Relaxed structures: C2/m HgCdO2(100) on P63mc CdS(11-20)

2 cells of HgCdO2(100) on 1 of CdS(11-20), with [001] along [0001]; the film is strained by +4.6% and +3.8% in the plane and −4.6% along its normal. The learned potential PET-MAD placed the film on the substrate, for up to three pairs of terminations. DFT then relaxed up to 6 Å on each side of the interface, with the rest of the substrate held and the rest of the film rigid, and the same atoms of each slab alone.

The interface (34 Cd, 16 Hg, 32 O and 18 S atoms), relaxed in r2SCAN+rVV10:
100
Lattice="6.7608 0 0 0 7.1867 0 0 0 53.76" pbc="T T F"
S 0.743 2.268 7.374
S 4.123 4.918 7.378
Cd 3.047 2.802 7.992
Cd 6.428 4.382 7.992
Cd 6.753 1.165 9.495
Cd 3.371 6.02 9.499
S 4.187 1.238 9.596
S 0.806 5.948 9.595
S 0.809 2.373 11.617
S 4.19 4.813 11.618
Cd 3.357 2.417 11.688
Cd 6.738 4.767 11.689
Cd 0.003 1.198 13.714
S 4.223 1.198 13.714
S 0.842 5.989 13.714
Cd 3.383 5.989 13.714
S 0.842 2.396 15.789
Cd 3.383 2.396 15.789
Cd 0.003 4.791 15.789
S 4.223 4.791 15.789
Cd 0.003 1.198 17.863
S 4.223 1.198 17.863
S 0.842 5.989 17.863
Cd 3.383 5.989 17.863
S 0.851 2.337 19.942
Cd 0.002 4.72 19.858
S 4.229 4.804 19.944
Cd 3.404 2.391 19.969
S 0.919 5.898 21.92
Cd 6.716 1.046 21.954
Cd 3.454 6.071 22.033
S 4.193 1.295 22.119
Cd 6.629 4.266 23.475
S 0.773 2.087 24.079
Cd 3.219 2.673 24.105
S 4.362 4.922 24.073
O 3.121 2.975 26.359
O 3.093 6.765 26.525
Hg 1.147 3.015 26.835
Cd 4.444 4.925 26.771
Hg 1.142 6.753 26.786
Cd 4.516 1.267 26.946
O 5.94 3.098 27.208
O 5.941 6.695 27.154
O 4.26 4.891 29.02
O 4.276 1.307 29.172
Cd 5.718 3.107 29.479
Hg 2.341 4.897 29.514
Cd 5.719 6.663 29.468
Hg 2.339 1.288 29.582
O 0.401 1.277 29.995
O 0.418 4.887 30.003
O 5.348 3.197 31.649
O 5.348 6.791 31.649
Cd 0.075 1.217 32.278
Hg 3.457 3.01 32.28
Cd 0.075 4.81 32.278
Hg 3.457 6.603 32.28
O 1.566 2.824 32.908
O 1.566 6.417 32.908
O 6.133 1.401 34.429
O 6.133 4.994 34.429
Hg 4.243 1.213 35.061
Cd 0.861 3.014 35.058
Hg 4.243 4.807 35.061
Cd 0.861 6.607 35.058
O 2.352 1.027 35.688
O 2.352 4.621 35.688
O 0.159 3.197 37.209
O 0.159 6.791 37.209
Cd 1.647 1.217 37.838
Hg 5.029 3.01 37.841
Cd 1.647 4.81 37.838
Hg 5.029 6.603 37.841
O 3.138 2.824 38.468
O 3.138 6.417 38.468
O 0.945 1.401 39.99
O 0.945 4.994 39.99
Hg 5.815 1.213 40.621
Cd 2.433 3.014 40.618
Hg 5.815 4.807 40.621
Cd 2.433 6.607 40.618
O 3.924 1.027 41.249
O 3.924 4.621 41.249
O 2.129 2.947 42.909
O 2.129 6.541 42.909
Hg 0.198 2.933 43.327
Hg 0.198 6.526 43.327
Cd 3.581 1.137 43.446
Cd 3.581 4.731 43.446
O 5.027 2.921 43.751
O 5.027 6.515 43.751
O 3.406 1.132 45.781
O 3.406 4.725 45.781
Cd 4.914 2.925 46.001
Cd 4.914 6.519 46.001
Hg 1.434 1.132 46.122
Hg 1.434 4.726 46.122
O 6.232 1.126 46.377
O 6.232 4.72 46.377

The strained slab of C2/m HgCdO2(100) alone (16 Cd, 16 Hg and 32 O atoms), relaxed in r2SCAN+rVV10:
64
Lattice="6.7608 0 0 0 7.1867 0 0 0 33.6" pbc="T T F"
O 3.061 3.101 6.888
O 3.061 6.695 6.888
Hg 1.1 3.103 7.153
Hg 1.1 6.696 7.153
Cd 4.384 1.304 7.253
Cd 4.384 4.897 7.253
O 5.885 3.099 7.477
O 5.885 6.692 7.477
O 4.281 1.31 9.503
O 4.281 4.904 9.503
Cd 5.721 3.095 9.817
Cd 5.721 6.689 9.817
Hg 2.346 1.302 9.928
Hg 2.346 4.895 9.928
O 0.407 1.291 10.339
O 0.407 4.884 10.339
O 5.366 3.202 12.005
O 5.366 6.795 12.005
Cd 0.093 1.222 12.633
Hg 3.475 3.015 12.636
Cd 0.093 4.815 12.633
Hg 3.475 6.608 12.636
O 1.584 2.829 13.264
O 1.584 6.422 13.264
O 6.152 1.405 14.785
O 6.152 4.999 14.785
Hg 4.261 1.218 15.416
Cd 0.879 3.018 15.414
Hg 4.261 4.811 15.416
Cd 0.879 6.612 15.414
O 2.37 1.032 16.044
O 2.37 4.625 16.044
O 0.177 3.202 17.565
O 0.177 6.795 17.565
Cd 1.665 1.222 18.194
Hg 5.047 3.015 18.197
Cd 1.665 4.815 18.194
Hg 5.047 6.608 18.197
O 3.156 2.829 18.824
O 3.156 6.422 18.824
O 0.963 1.405 20.345
O 0.963 4.999 20.345
Hg 5.833 1.218 20.977
Cd 2.451 3.018 20.974
Hg 5.833 4.811 20.977
Cd 2.451 6.612 20.974
O 3.942 1.032 21.604
O 3.942 4.625 21.604
O 2.147 2.952 23.265
O 2.147 6.545 23.265
Hg 0.216 2.937 23.683
Hg 0.216 6.531 23.683
Cd 3.599 1.142 23.802
Cd 3.599 4.735 23.802
O 5.045 2.926 24.107
O 5.045 6.519 24.107
O 3.424 1.136 26.137
O 3.424 4.73 26.137
Cd 4.932 2.93 26.357
Cd 4.932 6.523 26.357
Hg 1.452 1.137 26.478
Hg 1.452 4.73 26.478
O 6.25 1.131 26.733
O 6.25 4.724 26.733
